Relaxed structures from a DFT study of Ga on As's site at the Ga core of the 90° Shockley partial in GaAs (F-43m)

They can include metastable forms and reference structures, such as a clean host or a free molecule. Learned potentials proposed many of the starting structures, and made any amorphous part.

The defect in the dipole's cell (As287Ga289, charge +2), relaxed in r2SCAN:
576
Lattice="19.6274 -19.6999 0.0151 21.968 19.6999 -0.0305 0 0 16.0337" pbc="T T T"
Ga 22.747 -15.996 0.014
As 15.687 -13.54 0.009
As 22.634 -13.541 0.009
Ga 18.007 -12.715 0.011
Ga 24.915 -12.688 0.01
As 10.981 -10.277 0.016
As 17.969 -10.254 0.009
As 24.882 -10.242 0.005
Ga 20.287 -9.438 0.006
As 20.317 -6.978 0.007
As 27.196 -6.975 0
Ga 15.684 -6.154 0.012
Ga 22.634 -6.155 0.003
Ga 29.501 -6.188 0.017
Ga 8.613 -6.133 0.009
As 15.792 -3.684 0.029
As 22.75 -3.694 0.001
As 29.56 -3.733 0.009
Ga 3.818 -2.883 0.003
Ga 18.158 -2.875 0.011
Ga 25.07 -2.86 -0.006
As 18.451 -0.421 0.047
Ga 1.132 0.415 0.01
Ga 8.047 0.415 0.009
Ga 20.804 0.422 0.011
Ga 14.342 0.652 0.035
As 35.457 2.82 0
As 21.119 2.867 0
Ga 23.461 3.707 -0.006
Ga 37.77 3.703 -0.015
As 30.601 6.091 0.026
As 16.691 6.186 -0.002
As 23.574 6.16 -0.004
Ga 32.941 6.936 -0.006
Ga 18.997 6.987 -0.008
Ga 25.909 6.97 -0.001
As 12.135 9.436 -0.015
As 19.017 9.433 -0.002
As 25.948 9.431 -0.006
Ga 14.433 10.224 0.023
Ga 28.277 10.249 0.007
Ga 21.318 10.259 -0.011
As 21.281 12.715 -0.015
As 28.259 12.718 -0.013
Ga 16.694 13.471 -0.013
Ga 23.585 13.534 -0.019
Ga 18.86 16.799 -0.025
As 3.483 -0.427 0.059
Ga 30.587 3.608 0.08
As 14.407 12.658 0.066
Ga 31.874 -3.009 0.212
As 32.437 -0.623 0.719
As 34.733 -0.616 1.736
Ga 10.971 0.727 1.691
As 12.154 -3.609 1.94
As 28.784 -0.475 1.944
Ga 24.304 0.426 1.932
As 10.934 3.12 1.885
As 17.001 -16.821 2.008
Ga 19.305 -15.989 2.013
As 19.179 -13.537 2.011
As 26.065 -13.53 2.001
Ga 14.475 -12.759 2.014
Ga 21.482 -12.717 2.01
As 14.465 -10.277 2.01
As 21.441 -10.262 2.007
As 28.304 -10.236 1.994
Ga 30.614 -9.488 2
Ga 9.81 -9.432 2.022
Ga 16.796 -9.444 2.015
Ga 23.741 -9.435 2.008
As 30.605 -7.066 2.005
As 16.83 -6.972 2.023
As 23.765 -6.983 2.004
As 9.813 -6.948 2.012
Ga 19.167 -6.16 2.011
Ga 26.067 -6.166 2.001
Ga 12.152 -6.091 1.962
As 5.024 -3.695 2.011
As 19.283 -3.697 2.018
As 26.158 -3.712 1.996
Ga 35.111 -3.034 2.004
Ga 7.35 -2.863 2.036
Ga 14.555 -2.857 1.991
Ga 21.624 -2.866 2.001
Ga 28.464 -2.929 2.01
As 21.94 -0.417 1.989
Ga 4.681 0.417 2.037
Ga 17.29 0.424 2.042
Ga 39.298 0.428 1.966
As 4.282 2.864 1.999
As 17.655 2.866 2.006
As 24.621 2.868 1.985
Ga 34.163 3.563 2.004
Ga 6.546 3.722 1.977
Ga 19.989 3.693 1.999
Ga 27.001 3.661 1.993
Ga 13.229 3.846 2.015
As 20.107 6.147 2
As 27.079 6.126 1.997
As 34.104 6.06 1.991
As 13.265 6.259 1.99
Ga 29.431 6.921 2.036
Ga 8.698 7.039 1.959
Ga 15.574 7.002 2.009
Ga 22.423 6.979 1.998
As 15.581 9.433 2.022
As 22.463 9.436 1.996
As 29.454 9.404 2.01
Ga 17.875 10.247 2.005
Ga 24.781 10.256 1.995
As 17.837 12.693 2.003
As 24.757 12.717 1.987
Ga 20.124 13.525 1.992
Ga 27.076 13.54 1.991
As 20.018 15.977 1.979
Ga 22.3 16.812 1.975
As 21.994 19.271 1.979
Ga 32.892 -6.291 2.113
As 7.092 -0.389 2.109
As 14.828 -0.382 2.144
As 31.71 2.766 2.134
As 32.856 -3.863 2.237
Ga 31.032 0.395 2.447
Ga 11.018 -0.446 3.757
As 38.097 -0.43 3.908
Ga 27.635 0.403 3.897
Ga 35.708 0.412 3.874
As 20.47 -16.828 4.012
Ga 22.76 -15.998 4.014
As 15.683 -13.552 4.013
As 22.632 -13.549 4.012
Ga 18.004 -12.724 4.011
Ga 24.919 -12.725 4.008
As 10.977 -10.286 4.024
As 17.971 -10.265 4.012
As 24.869 -10.279 4.007
Ga 27.155 -9.461 4.002
Ga 13.299 -9.414 4.007
Ga 20.288 -9.445 4.009
As 20.321 -6.987 4.007
As 27.154 -7.032 4.005
As 13.31 -6.926 3.992
Ga 29.464 -6.325 4.01
Ga 22.634 -6.158 4.005
Ga 8.616 -6.136 4.023
Ga 15.657 -6.117 4.017
As 29.457 -3.913 3.998
As 36.246 -3.762 4.027
As 8.592 -3.671 4.023
As 22.748 -3.703 3.999
As 15.727 -3.639 4.023
Ga 3.807 -2.894 4.012
Ga 18.112 -2.863 4.008
Ga 25.062 -2.874 3.994
Ga 10.956 -2.83 3.98
As 3.507 -0.434 4.002
As 18.399 -0.41 4.045
As 25.331 -0.423 3.967
Ga 1.172 0.419 3.988
Ga 20.792 0.419 3.996
As 28.142 2.823 4.02
As 7.67 2.92 4.001
As 14.243 2.916 4.006
As 21.118 2.863 3.996
As 35.428 2.852 3.991
Ga 16.568 3.705 4.018
Ga 23.462 3.693 3.988
Ga 37.768 3.692 3.974
Ga 9.872 3.879 3.963
As 16.667 6.155 4.016
As 23.575 6.15 3.996
As 9.85 6.291 3.97
Ga 32.94 6.924 4.005
Ga 18.976 6.969 4.006
Ga 25.909 6.962 3.997
Ga 12.146 7.052 4.004
As 19.01 9.419 4.005
As 25.946 9.425 3.997
As 12.133 9.471 4.007
Ga 14.445 10.214 4.037
Ga 28.274 10.243 4.007
Ga 21.311 10.251 4.002
As 21.278 12.706 3.996
As 28.26 12.713 3.995
Ga 16.696 13.49 4.015
Ga 23.581 13.527 3.991
As 23.474 15.982 3.98
Ga 18.864 16.819 3.976
Ga 8.303 0.522 4.094
Ga 13.558 0.54 4.148
Ga 30.569 3.601 4.129
As 30.593 6.083 4.07
As 14.427 12.639 4.076
Ga 31.667 -3.038 4.241
As 31.149 -0.636 4.768
As 28.843 -0.621 5.757
Ga 10.801 0.722 5.837
As 34.787 -0.48 5.922
Ga 39.276 0.419 5.92
As 16.979 -16.829 6.01
Ga 19.292 -16.001 6.011
As 19.17 -13.546 6.016
As 26.065 -13.522 6.015
Ga 14.513 -12.716 6.017
Ga 21.475 -12.727 6.015
As 21.433 -10.271 6.014
As 14.484 -10.249 6.007
As 28.306 -10.229 6.01
Ga 30.61 -9.463 6.031
Ga 9.811 -9.436 6.033
Ga 16.811 -9.43 6.011
Ga 23.732 -9.446 6.008
As 9.813 -6.953 6.028
As 16.842 -6.966 6.002
As 23.752 -6.996 6.009
As 30.604 -7.038 6.037
Ga 19.175 -6.155 6.005
Ga 26.052 -6.193 6.009
Ga 12.155 -6.102 6.019
As 5.008 -3.711 6.018
As 19.29 -3.697 5.994
As 26.118 -3.75 6.007
As 12.174 -3.623 5.991
Ga 28.42 -3.023 5.983
Ga 7.324 -2.872 6.007
Ga 21.628 -2.867 5.998
Ga 35.086 -2.941 6.015
Ga 14.56 -2.788 6.042
As 6.977 -0.405 5.988
As 21.934 -0.418 5.987
Ga 4.626 0.417 5.987
Ga 17.213 0.427 6.045
Ga 24.268 0.436 5.98
As 4.278 2.868 5.999
As 17.67 2.863 6.014
As 24.6 2.877 5.999
As 10.964 3.107 6.001
Ga 6.541 3.732 6.013
Ga 19.996 3.689 6.001
Ga 26.964 3.688 5.995
Ga 34.243 3.68 6.034
Ga 13.275 3.837 6.027
As 20.113 6.147 6.007
As 27.066 6.145 6.009
As 34.158 6.14 6.008
As 13.269 6.254 6.011
Ga 29.414 6.949 6.047
Ga 8.702 7.042 5.988
Ga 15.576 7.005 6.028
Ga 22.428 6.974 6.002
As 15.585 9.436 6.041
As 22.466 9.432 6.004
As 29.448 9.421 6.02
Ga 17.882 10.241 6.011
Ga 24.782 10.248 6.003
As 17.849 12.682 6.007
As 24.753 12.709 5.997
Ga 20.129 13.536 5.998
Ga 27.07 13.526 5.998
As 20.022 15.992 5.984
Ga 22.307 16.823 5.983
As 22.011 19.282 5.951
Ga 32.901 -6.278 6.091
As 14.775 -0.314 6.145
As 31.912 2.819 6.148
As 32.87 -3.848 6.17
Ga 32.557 0.441 6.454
Ga 10.844 -2.855 7.935
As 10.226 -0.43 7.877
As 25.481 -0.418 7.922
Ga 27.882 0.417 7.889
Ga 35.947 0.388 7.876
As 20.459 -16.83 8.014
Ga 22.746 -16.001 8.014
As 15.688 -13.541 8.024
As 22.634 -13.544 8.016
Ga 18.008 -12.716 8.022
Ga 24.912 -12.686 8.007
As 10.981 -10.279 8.039
As 17.97 -10.255 8.018
As 24.881 -10.24 8.011
Ga 13.313 -9.442 8.019
Ga 20.287 -9.437 8.017
Ga 27.173 -9.411 8.009
As 13.348 -6.97 7.997
As 20.317 -6.977 8.014
As 27.194 -6.969 8.016
Ga 22.633 -6.153 8.012
Ga 29.501 -6.187 8.034
Ga 8.599 -6.149 8.032
Ga 15.688 -6.145 8.007
As 36.238 -3.786 8.002
As 8.517 -3.686 8.035
As 15.8 -3.68 7.984
As 22.748 -3.692 8.005
As 29.56 -3.732 8.027
Ga 3.828 -2.873 8.028
Ga 18.162 -2.869 8.001
Ga 25.068 -2.858 8.002
As 3.552 -0.411 8.031
As 18.482 -0.42 7.971
As 38.25 -0.436 7.958
Ga 1.178 0.415 8
Ga 20.817 0.423 7.976
As 35.458 2.82 8.016
As 7.648 2.894 8.02
As 21.128 2.869 8.004
As 28.177 2.852 7.977
As 14.372 3.02 8.027
Ga 23.464 3.707 8.003
Ga 37.772 3.703 7.999
Ga 16.65 3.775 8.024
Ga 9.86 3.854 8.029
As 30.6 6.09 8.045
As 16.717 6.205 8.026
As 23.576 6.16 8.01
As 9.835 6.27 7.996
Ga 32.94 6.936 8.015
Ga 12.137 7.033 8.018
Ga 19.012 7.005 8.015
Ga 25.908 6.968 8.014
As 19.029 9.449 8.018
As 25.945 9.429 8.012
As 12.134 9.452 8.013
Ga 14.436 10.231 8.047
Ga 28.273 10.242 8.024
Ga 21.327 10.271 8.009
As 21.289 12.725 8.004
As 28.249 12.709 8.01
Ga 16.697 13.476 8.006
Ga 23.593 13.543 8.002
As 23.49 16.001 7.991
Ga 18.864 16.801 7.992
Ga 7.929 0.426 8.074
Ga 30.585 3.608 8.098
As 14.409 12.665 8.086
Ga 31.874 -3.008 8.23
Ga 13.87 0.637 8.297
As 32.435 -0.621 8.738
Ga 11.689 0.645 9.456
As 34.734 -0.614 9.752
As 12.252 -3.596 9.895
Ga 24.313 0.429 9.935
As 17.004 -16.821 10.021
Ga 19.308 -15.989 10.023
As 19.18 -13.537 10.023
As 26.045 -13.495 10.007
Ga 14.478 -12.761 10.032
Ga 21.482 -12.716 10.02
As 14.47 -10.279 10.027
As 21.439 -10.26 10.02
As 28.296 -10.215 10.013
Ga 30.609 -9.477 10.024
Ga 9.818 -9.414 10.044
Ga 16.801 -9.444 10.024
Ga 23.738 -9.432 10.018
As 30.603 -7.056 10.026
As 16.836 -6.973 10.021
As 23.761 -6.978 10.018
As 9.832 -6.921 10.031
Ga 19.171 -6.159 10.02
Ga 26.061 -6.157 10.015
Ga 12.181 -6.084 9.971
As 5.036 -3.681 10.04
As 19.291 -3.696 10.014
As 26.151 -3.704 10.011
Ga 35.111 -3.031 10.022
Ga 21.63 -2.861 10.008
Ga 28.459 -2.926 10.026
Ga 14.684 -2.824 9.987
As 28.774 -0.471 9.96
As 15.228 -0.41 10.039
As 21.956 -0.412 9.972
Ga 17.508 0.42 10.024
Ga 39.317 0.429 9.973
As 4.242 2.867 10.013
As 17.726 2.875 10.017
As 24.627 2.873 9.997
As 10.983 2.966 9.966
Ga 34.164 3.562 10.022
Ga 20.028 3.707 10.016
Ga 27.004 3.666 10.009
Ga 6.481 3.767 9.985
Ga 13.22 3.861 9.989
As 27.085 6.134 10.013
As 34.106 6.059 10.01
As 20.132 6.16 10.017
As 13.278 6.271 10.026
Ga 15.584 7.012 10.027
Ga 22.441 6.991 10.016
Ga 8.683 7.065 9.981
As 15.588 9.442 10.043
As 22.476 9.447 10.015
As 29.463 9.417 10.028
Ga 17.88 10.256 10.023
Ga 24.791 10.267 10.015
As 17.841 12.7 10.021
As 24.767 12.728 10.009
Ga 20.128 13.532 10.01
Ga 27.085 13.556 10.016
As 20.022 15.984 9.997
Ga 22.304 16.819 9.992
As 22.023 19.279 9.978
Ga 32.891 -6.287 10.132
Ga 7.354 -2.813 10.072
Ga 4.664 0.421 10.07
Ga 29.435 6.93 10.054
As 7.041 -0.353 10.196
As 31.709 2.766 10.151
As 32.856 -3.859 10.256
Ga 31.025 0.396 10.464
As 11.817 -0.381 11.71
Ga 11.19 -2.777 11.944
As 38.107 -0.428 11.917
Ga 27.626 0.406 11.917
Ga 35.715 0.413 11.888
Ga 9.834 3.864 11.948
As 20.453 -16.829 12.032
Ga 22.737 -15.994 12.035
As 15.687 -13.552 12.03
As 22.621 -13.544 12.03
Ga 18.008 -12.722 12.028
Ga 24.903 -12.711 12.024
As 10.984 -10.281 12.041
As 17.971 -10.26 12.028
As 24.861 -10.267 12.024
Ga 13.307 -9.412 12.024
Ga 20.289 -9.441 12.026
Ga 27.144 -9.443 12.017
As 20.317 -6.981 12.025
As 27.147 -7.018 12.022
As 13.327 -6.922 12.007
Ga 29.46 -6.318 12.029
Ga 22.631 -6.155 12.023
Ga 15.682 -6.138 12.028
Ga 8.679 -6.028 12.037
As 29.452 -3.907 12.016
As 36.246 -3.761 12.044
As 15.785 -3.67 12.027
As 22.741 -3.696 12.018
As 8.71 -3.513 12.038
Ga 3.802 -2.884 12.033
Ga 18.165 -2.868 12.027
Ga 25.057 -2.868 12.014
As 3.492 -0.424 12.04
As 18.561 -0.424 12.044
As 25.318 -0.416 11.989
Ga 1.163 0.419 12.012
Ga 14.098 0.429 12.007
Ga 20.896 0.423 12.02
As 28.14 2.826 12.038
As 14.305 2.89 11.963
As 21.154 2.874 12.017
As 35.432 2.852 12.008
As 7.576 3.005 12.002
Ga 16.599 3.707 12.007
Ga 23.487 3.707 12.01
Ga 37.773 3.692 11.99
As 16.689 6.156 12.025
As 23.596 6.166 12.014
As 9.838 6.283 11.964
Ga 32.943 6.926 12.022
Ga 18.991 6.975 12.018
Ga 25.928 6.984 12.015
Ga 12.131 7.053 12.016
As 19.017 9.423 12.021
As 12.129 9.473 12.027
As 25.971 9.453 12.014
Ga 21.316 10.256 12.018
Ga 28.304 10.287 12.023
As 21.28 12.71 12.013
As 28.312 12.773 12.012
Ga 16.695 13.491 12.032
Ga 23.583 13.531 12.01
As 23.472 15.986 12
Ga 18.864 16.82 11.992
Ga 30.569 3.603 12.146
As 30.595 6.088 12.087
Ga 14.441 10.215 12.053
As 14.426 12.639 12.094
Ga 31.664 -3.035 12.258
Ga 8.09 0.618 12.259
As 31.144 -0.634 12.785
Ga 10.333 0.676 13.279
As 28.838 -0.619 13.775
As 34.789 -0.479 13.934
Ga 39.27 0.418 13.94
As 10.927 2.982 13.916
Ga 13.203 3.762 13.923
As 16.978 -16.829 14.032
Ga 19.289 -15.998 14.037
As 19.169 -13.543 14.038
As 26.046 -13.494 14.041
Ga 14.516 -12.715 14.034
Ga 21.474 -12.723 14.038
As 21.43 -10.268 14.035
As 14.487 -10.247 14.026
As 28.299 -10.218 14.017
Ga 30.606 -9.46 14.046
Ga 9.819 -9.418 14.044
Ga 16.815 -9.43 14.034
Ga 23.73 -9.445 14.032
As 16.844 -6.965 14.033
As 23.749 -6.994 14.031
As 9.832 -6.924 14.038
Ga 19.177 -6.156 14.033
Ga 26.049 -6.19 14.031
Ga 12.175 -6.084 14.03
As 5.02 -3.706 14.026
As 19.296 -3.696 14.036
As 26.114 -3.746 14.027
As 12.225 -3.589 14.036
Ga 28.416 -3.021 14.002
Ga 21.635 -2.864 14.03
Ga 35.085 -2.941 14.03
Ga 7.33 -2.836 14.021
Ga 17.441 0.426 14.039
Ga 24.278 0.439 14.022
As 4.247 2.875 14.027
As 17.698 2.874 14.019
As 24.607 2.881 14.026
Ga 20.022 3.7 14.019
Ga 26.969 3.694 14.017
Ga 34.246 3.68 14.05
Ga 6.496 3.768 14.024
As 34.161 6.14 14.023
As 13.257 6.197 14.001
As 20.124 6.154 14.022
As 27.073 6.153 14.028
Ga 15.559 6.982 14.022
Ga 22.438 6.98 14.018
Ga 8.69 7.056 13.972
As 22.472 9.436 14.02
As 29.457 9.436 14.036
Ga 17.874 10.23 14.024
Ga 24.789 10.254 14.018
As 17.844 12.673 14.023
As 24.76 12.713 14.011
Ga 20.123 13.53 14.014
Ga 27.077 13.536 14.01
As 20.015 15.987 14.001
Ga 22.298 16.821 14
As 21.998 19.281 13.974
As 30.602 -7.035 14.054
Ga 32.9 -6.277 14.107
Ga 14.639 -2.877 14.061
As 6.842 -0.409 14.098
As 15.072 -0.423 14.06
As 21.946 -0.414 14.05
Ga 4.537 0.419 14.077
Ga 29.42 6.959 14.063
As 15.576 9.417 14.052
As 32.869 -3.847 14.185
As 31.914 2.82 14.163
Ga 32.558 0.441 14.467
As 10.489 -0.324 15.617
Ga 27.886 0.417 15.912
Ga 35.944 0.387 15.893
Ga 9.832 3.871 15.894
As 20.457 -16.828 16.043
Ga 13.311 -9.436 16.034
Ga 27.175 -9.419 16.028
As 13.34 -6.96 16.021
As 36.235 -3.79 16.018
As 8.543 -3.662 16.033
Ga 10.865 -2.784 15.98
As 25.487 -0.42 15.957
As 38.244 -0.438 15.978
As 7.647 2.88 15.999
As 28.179 2.852 15.996
As 14.285 3.038 16
Ga 16.632 3.752 16.02
As 9.829 6.28 15.97
Ga 12.136 7.013 16
As 23.481 15.991 16.003
